Relaxed structures: P-4m2 InGaAs2(100) [zincblende (110)] on P-4m2 AlInAs2(100) [zincblende (110)]

1 cell of InGaAs2(100) on 1 of AlInAs2(100), with [010] along [010]; the film is strained by +0.3% and −0.5% in the plane and +0.3% along its normal. The learned potential PET-MAD placed the film on the substrate, for up to three pairs of terminations. DFT then relaxed up to 6 Å on each side of the interface, with the rest of the substrate held and the rest of the film rigid, and the same atoms of each slab alone.

The strained slab of P-4m2 InGaAs2(100) [zincblende (110)] alone (12 As, 6 Ga and 6 In atoms), relaxed in r2SCAN+rVV10:
24
Lattice="4.1398 0 0 0 5.8982 0 0 0 38.4" pbc="T T F"
As 2.06 4.417 7.562
Ga 4.13 5.499 8.348
In 2.06 2.982 9.8
As 4.13 1.385 10.003
As 2.061 4.516 11.969
Ga 4.131 5.885 12.049
As 4.13 1.364 14.082
In 2.059 2.953 14.08
Ga 4.131 0.004 16.152
As 2.062 4.541 16.15
As 4.13 1.364 18.222
In 2.059 2.953 18.22
Ga 4.131 0.004 20.292
As 2.062 4.541 20.29
As 4.13 1.364 22.362
In 2.059 2.953 22.36
Ga 4.131 0.004 24.432
As 2.062 4.541 24.43
As 4.133 1.333 26.509
In 2.062 2.941 26.484
Ga 4.137 0.013 28.634
As 2.067 4.546 28.578
In 2.058 2.535 30.2
As 4.13 1.131 30.837

The interface (6 Al, 24 As, 6 Ga and 12 In atoms), relaxed in r2SCAN+rVV10:
48
Lattice="4.1398 0 0 0 5.8982 0 0 0 61.44" pbc="T T F"
As 2.068 4.077 6.69
In 4.138 5.458 7.345
As 0.001 1.599 8.936
Al 2.072 2.947 8.872
As 2.074 4.267 10.993
In 0.004 5.884 11.032
As 0 1.601 13.077
Al 2.07 2.949 13.077
In 0 0 15.147
As 2.07 4.297 15.147
As 0 1.601 17.217
Al 2.07 2.949 17.217
In 0 0 19.287
As 2.07 4.297 19.287
As 0 1.601 21.357
Al 2.07 2.949 21.357
In 0 0 23.427
As 2.07 4.297 23.427
As 4.139 1.603 25.492
Al 2.069 2.946 25.49
As 2.073 4.291 27.557
In 0.003 5.892 27.553
As 0.002 1.597 29.619
Al 2.072 2.938 29.619
As 2.075 4.298 31.677
In 0.006 5.893 31.686
As 0.008 1.593 33.747
Ga 2.077 2.952 33.749
In 0.008 0 35.811
As 2.078 4.309 35.815
As 0.01 1.588 37.879
Ga 2.079 2.949 37.88
In 0.008 0 39.949
As 2.079 4.309 39.95
As 0.01 1.588 42.019
Ga 2.079 2.949 42.02
In 0.008 0 44.089
As 2.079 4.309 44.09
As 0.01 1.588 46.159
Ga 2.079 2.949 46.16
In 0.008 0 48.229
As 2.079 4.309 48.23
As 0.013 1.559 50.334
Ga 2.082 2.931 50.267
As 2.084 4.327 52.311
In 0.015 0.031 52.51
Ga 2.077 2.558 53.977
As 0.009 1.468 54.75

The strained slab of P-4m2 InGaAs2(100) [zincblende (110)] alone (12 As, 6 Ga and 6 In atoms), relaxed in r2SCAN+rVV10:
24
Lattice="4.1398 0 0 0 5.8982 0 0 0 38.4" pbc="T T F"
As 2.074 4.072 7.565
In 0.004 5.475 8.199
As 0.01 1.593 9.816
Ga 2.08 2.958 9.77
As 2.079 4.282 11.888
In 0.011 5.889 11.91
As 0.01 1.588 13.964
Ga 2.079 2.949 13.966
In 0.008 0 16.034
As 2.079 4.309 16.036
As 0.01 1.588 18.104
Ga 2.079 2.949 18.106
In 0.008 0 20.174
As 2.079 4.309 20.176
As 0.01 1.588 22.244
Ga 2.079 2.949 22.246
In 0.008 0 24.314
As 2.079 4.309 24.316
As 0.013 1.559 26.42
Ga 2.082 2.931 26.353
As 2.084 4.327 28.396
In 0.015 0.031 28.596
Ga 2.077 2.558 30.062
As 0.009 1.468 30.835

The interface (6 Al, 24 As, 6 Ga and 12 In atoms), relaxed in r2SCAN+rVV10:
48
Lattice="4.1398 0 0 0 5.8982 0 0 0 61.44" pbc="T T F"
As 4.136 1.471 6.573
Al 2.066 2.555 7.316
In 0.002 0.035 8.804
As 2.07 4.321 8.983
As 0 1.577 10.97
Al 2.07 2.933 11.025
In 0 0 13.068
As 2.07 4.297 13.068
As 0 1.601 15.138
Al 2.07 2.949 15.138
In 0 0 17.208
As 2.07 4.297 17.208
As 0 1.601 19.278
Al 2.07 2.949 19.278
In 0 0 21.348
As 2.07 4.297 21.348
As 0 1.601 23.418
Al 2.07 2.949 23.418
In 0.003 0.012 25.504
As 2.073 4.308 25.464
Al 2.072 2.95 27.508
As 0.001 1.614 27.584
As 2.075 4.336 29.516
In 0.005 0.009 29.663
In 2.078 2.97 31.754
As 0.008 1.4 31.886
As 2.081 4.567 33.83
Ga 0.011 0.022 33.909
In 2.081 2.979 35.908
As 0.011 1.386 35.952
Ga 0.012 0.016 37.998
As 2.083 4.553 37.996
As 0.012 1.376 40.068
In 2.081 2.965 40.066
Ga 0.012 0.016 42.137
As 2.083 4.553 42.136
As 0.012 1.376 44.208
In 2.081 2.965 44.206
Ga 0.012 0.016 46.277
As 2.083 4.553 46.276
As 0.012 1.376 48.347
In 2.081 2.965 48.346
Ga 0.015 5.896 50.385
As 2.086 4.524 50.451
As 0.017 1.393 52.428
In 2.088 2.995 52.628
Ga 0.01 5.522 54.094
As 2.082 4.432 54.867
